Relaxed surfaces of MgZn2Ba3O6 (P3112)

Miller indices refer to the conventional cell with roughly a = 10.2 Å, c = 6.7 Å. A slab's termination, or an adsorbate's site, needn't be the most stable one. Unless it was free, the lattice is the bulk crystal's, which may come from another functional.

A (11-20) slab (18 Ba, 6 Mg, 36 O and 12 Zn atoms), relaxed in r2SCAN with the first 30 atoms held:
72
Lattice="6.7386 0 0 0 17.6542 0 0 0 25.1607" pbc="T T F"
O 5.868 5.085 10.827
O 5.896 10.936 10.844
O 5.899 16.842 10.844
Zn 4.492 0.506 11.496
Ba 1.123 0.887 11.496
Mg 4.492 6.344 11.496
Ba 1.123 6.787 11.496
Zn 4.492 12.225 11.496
Ba 1.123 12.701 11.496
O 3.089 10.936 12.148
O 3.086 16.842 12.147
O 3.117 5.085 12.164
O 5.363 1.292 13.017
O 5.335 7.208 12.996
O 5.332 13.082 13.015
Ba 5.615 15.717 13.237
Ba 5.615 3.97 13.276
Ba 5.615 9.847 13.262
Zn 2.246 4.161 13.606
O 1.403 8.337 13.648
Mg 2.246 10.069 13.646
Zn 2.246 15.955 13.649
O 1.375 2.45 13.686
O 1.407 14.211 13.666
Mg 0 1.242 14.442
O 0.839 5.384 14.421
Zn 0 7.128 14.438
O 0.871 11.277 14.402
O 0.843 17.164 14.439
Zn 0 12.988 14.482
O 5.216 4.173 8.046
Ba 5.77 6.674 8.039
O 5.229 10.301 8.02
Ba 5.783 12.753 8.011
O 5.228 16.058 8.021
Ba 5.79 0.895 8.118
O 1.326 5.434 8.589
Mg 2.252 1.189 8.741
O 1.345 11.349 8.653
O 1.347 17.252 8.684
Zn 2.194 7.045 8.798
Zn 2.265 12.915 8.803
Mg 6.728 10.057 9.212
Zn 0.004 15.897 9.199
O 0.992 2.457 9.336
Zn 6.706 4.081 9.269
O 0.878 8.316 9.319
O 0.967 14.217 9.336
Ba 3.427 9.92 9.6
Ba 3.374 4.026 9.666
Ba 3.412 15.776 9.672
O 3.804 1.284 9.819
O 3.79 7.153 9.809
O 3.857 13.09 9.799
Ba 3.288 0.93 14.751
Ba 3.275 6.798 14.797
Ba 3.32 12.714 14.784
O 3.639 4.277 15.074
O 3.622 10.156 15.063
O 3.657 16.075 15.105
O 5.974 14.119 15.847
O 6.022 2.389 15.851
O 6.064 8.309 15.853
Zn 4.383 3.056 16.413
Zn 4.401 8.967 16.386
Mg 4.377 14.913 16.439
Ba 1.203 3.842 16.619
Ba 1.182 15.538 16.594
Ba 1.221 9.734 16.661
O 2.882 2.169 17.021
O 2.917 8.078 17.044
O 2.888 13.95 17.013

A (11-21) slab (27 Ba, 9 Mg, 54 O and 18 Zn atoms), relaxed in r2SCAN with the first 39 atoms held:
108
Lattice="12.2188 0 0 -0.5349 12.2071 0 0 0 27.996" pbc="T T F"
O 5.236 0.059 11.961
O 0.987 4.081 11.965
O 8.937 8.163 11.967
Ba 10.575 3.885 12.631
Ba 6.356 7.923 12.631
Ba 2.093 12.003 12.631
O 10.493 1.248 13.296
O 6.229 5.333 13.295
O 1.944 9.385 13.3
Zn 5.49 11.753 13.636
Mg 1.774 3.649 13.668
Zn 9.741 7.721 13.671
Ba 0.908 6.69 13.92
Ba 8.887 10.76 13.931
O 7.344 1.061 13.958
Ba 5.192 2.623 13.951
O 3.09 5.096 13.975
O 11.059 9.212 13.974
O 2.561 1.967 14.179
O 10.545 6.038 14.191
O 6.279 10.103 14.225
Zn 9.06 1.614 14.663
Zn 4.773 5.718 14.663
Mg 0.555 9.755 14.663
O 0.457 4.021 15.1
O 8.423 8.092 15.147
O 4.171 12.144 15.135
Ba 12.134 1.387 15.394
O 9.537 3.353 15.368
Ba 7.883 5.435 15.374
O 5.32 7.426 15.351
Ba 3.632 9.536 15.405
O 1.022 11.492 15.351
Zn 2.99 0.666 15.655
Zn 10.994 4.737 15.69
Mg 6.709 8.805 15.658
O 9.489 0.199 16.03
O 5.221 4.28 16.031
O 0.985 8.384 16.026
O 4.411 8.322 8.173
Ba 2.224 7.604 8.605
Ba 6.26 3.508 8.775
Ba 10.022 11.525 8.762
O 6.195 1.104 9.243
O 1.951 5.059 9.283
O 9.896 9.211 9.305
Ba 4.765 10.56 9.464
Mg 5.479 7.592 9.585
Ba 1.103 2.72 9.741
Zn 9.923 3.484 9.796
Ba 8.907 6.781 9.798
Zn 1.423 11.578 9.81
O 2.947 0.957 9.983
O 10.665 1.792 9.972
O 10.899 5.08 10.017
O 6.343 5.882 9.994
O 2.112 9.876 10.015
O 6.727 9.027 10.121
Zn 0.516 5.551 10.549
Mg 4.762 1.365 10.559
O 8.213 3.721 10.62
Zn 8.433 9.638 10.646
O -0.283 11.839 10.639
O 5.246 3.2 11.123
O 4.144 7.79 11.084
O 9.014 11.415 11.152
O 1.043 7.261 11.253
Ba 7.764 1.139 11.35
Ba 3.566 5.288 11.391
Ba 11.588 9.207 11.36
Mg 10.962 0.552 11.538
Zn 6.655 4.652 11.55
Zn 2.546 8.633 11.65
Ba 6.917 0.098 16.565
Ba 10.61 8.09 16.631
Ba 2.636 3.932 16.714
O 2.705 1.477 17.328
O 10.356 5.629 17.266
O 6.18 9.607 17.407
Zn 1.707 7.932 17.831
Mg 9.77 12.098 17.845
O 11.623 1.327 17.902
Zn 6.02 3.913 17.912
O 7.247 5.469 17.878
O 3.143 9.398 17.932
Ba 5.072 6.846 17.953
O 6.716 2.138 18.197
Ba 9.4 2.901 18.21
O 2.567 6.277 18.245
O 10.353 10.311 18.282
Ba 0.878 11.05 18.268
Zn 4.624 10.283 18.529
Mg 8.882 5.95 18.806
O 8.81 0.136 19.055
Zn 0.836 1.869 19.057
O 4.514 4.224 19.091
O 0.296 8.199 19.15
O 9.256 7.795 19.329
Zn 7.121 0.768 19.435
O 1.405 3.681 19.368
Zn 10.823 8.834 19.429
Ba 7.847 9.888 19.439
Mg 2.839 4.887 19.509
Ba 3.937 1.574 19.581
Ba 11.86 5.577 19.629
O 5.219 11.675 19.576
O 9.723 4.6 19.877
O 1.786 0.515 19.966

A (10-12) slab (36 Ba, 12 Mg, 72 O and 24 Zn atoms), relaxed in r2SCAN with the first 51 atoms held:
144
Lattice="10.1926 0 0 0 18.8965 0 0 0 28.9099" pbc="T T F"
O 9.524 8.792 12.363
O 7.249 14.812 12.5
Zn 5.096 4.333 12.593
O 1.501 6.62 12.623
Ba 0 13.426 12.729
Ba 3.316 0.696 12.779
Ba 6.838 7.016 12.771
Zn 8.083 9.967 12.847
Zn 2.154 16.242 12.856
O 5.765 18.461 12.941
O 8.674 0.531 13.146
O 8.002 11.875 13.051
O 4.445 6.066 13.437
O 2.19 12.055 13.522
Zn 0 1.632 13.624
O 6.618 3.91 13.687
Ba 1.766 4.254 13.826
Ba 5.096 10.635 13.794
Ba 8.451 16.865 13.821
Zn 2.942 7.194 13.905
Mg 7.247 13.495 13.905
O 0.652 15.713 13.957
O 2.926 9.123 14.068
O 3.596 16.668 14.196
O 9.541 3.336 14.476
O 7.267 9.325 14.598
O 1.519 1.13 14.714
Mg 5.096 17.776 14.675
Ba 0 7.913 14.833
Ba 6.877 1.497 14.878
Zn 2.11 10.768 14.946
Ba 3.33 14.102 14.875
Mg 8.042 4.447 14.954
O 5.748 12.985 15.002
O 8.04 6.365 15.124
O 8.671 13.938 15.207
O 4.428 0.545 15.511
O 2.153 6.565 15.648
Zn 0 14.983 15.741
O 6.597 17.269 15.771
Ba 5.096 5.179 15.877
Ba 8.412 11.346 15.927
Ba 1.742 17.666 15.919
Zn 2.986 1.72 15.995
Zn 7.25 7.995 16.004
O 0.669 10.214 16.089
O 2.906 3.629 16.199
O 3.577 11.181 16.294
O 9.541 16.716 16.585
O 7.287 3.809 16.67
Zn 5.096 12.281 16.772
O 7.81 6.592 8.319
Ba 9.97 5.263 8.426
O 3.646 14.005 8.393
Ba 3.538 11.575 8.489
O 9.181 0.277 8.559
Mg 5.011 15.228 8.599
Ba 7.231 17.658 8.719
O 5.77 10.649 8.883
Mg 8.214 1.811 8.974
O 8.077 3.656 9.131
O 4.499 17.016 9.117
Ba 7.888 8.936 9.177
Zn 1.82 8.415 9.262
O 8.981 11.191 9.321
O 6.687 15.082 9.442
Ba 5.015 2.856 9.588
O 2.103 4.414 9.557
O 0.34 7.565 9.557
Zn 7.244 5.503 9.696
Zn 10.175 12.443 9.731
Ba 1.877 15.146 9.705
Zn 3.433 18.336 9.779
O 3.316 9.051 9.913
O 2.991 1.189 10.031
O 6.842 1.147 10.209
O 9.687 14.28 10.349
O 1.712 12.329 10.44
Ba 6.953 12.418 10.355
Zn 5.09 9.91 10.525
Mg 2.09 2.866 10.683
Ba 0.157 18.807 10.737
O 5.732 4.992 10.783
Ba 3.365 6.135 10.754
Zn 8.123 15.336 10.769
O 8.151 17.302 11.045
O 8.669 5.85 11.233
O 2.34 17.446 11.298
O 4.492 11.573 11.413
Mg 10.101 7.094 11.499
O 6.52 9.27 11.622
Zn 7.216 0.07 11.775
Ba 8.417 3.447 11.792
Mg 3.048 12.726 11.805
Ba 5.158 16.116 11.751
O 0.668 2.259 11.852
Ba 1.607 9.94 11.929
O 3.594 3.269 12.02
O 2.993 14.624 12.044
O 1.564 14.674 16.81
Ba 6.872 14.913 16.844
Ba 0.028 2.455 16.908
Ba 3.317 8.589 16.887
O 5.649 7.547 16.997
Mg 2.183 5.239 17.071
Zn 8.102 17.878 17.054
O 8.094 0.873 17.219
O 8.603 8.541 17.369
O 4.554 14.139 17.531
O 2.338 1.172 17.885
Mg 10.135 9.582 17.916
Ba 8.424 5.888 18.045
O 6.574 11.89 17.972
Mg 3.049 15.233 18.039
Ba 5.05 18.637 17.961
Zn 7.186 2.614 18.117
Ba 1.765 12.209 18.115
O 0.665 4.94 18.195
O 2.84 17.155 18.218
O 3.686 5.552 18.331
O 9.504 11.374 18.536
Zn 5.157 6.604 18.926
O 1.424 8.868 18.923
O 7.176 17.342 18.923
Zn 1.726 18.629 18.934
Zn 8.115 12.486 18.96
Ba 6.62 9.189 19.088
O 5.893 1.781 19.191
O 8.945 2.919 19.239
Ba 3.625 3.106 19.245
Ba 0.324 15.687 19.163
O 2.428 14.351 19.638
O 6.854 6.767 19.656
O 4.176 8.163 19.715
O 7.868 14.211 19.67
Zn 0.298 3.756 19.818
Zn 2.963 9.588 19.803
O 3.483 11.324 19.868
O 0.249 18.095 19.867
Ba 8.382 0.637 20.047
Mg 7.246 15.877 19.977
Ba 2.05 6.535 20.131
Ba 4.628 13.271 20.079
O 1.809 4.048 20.767
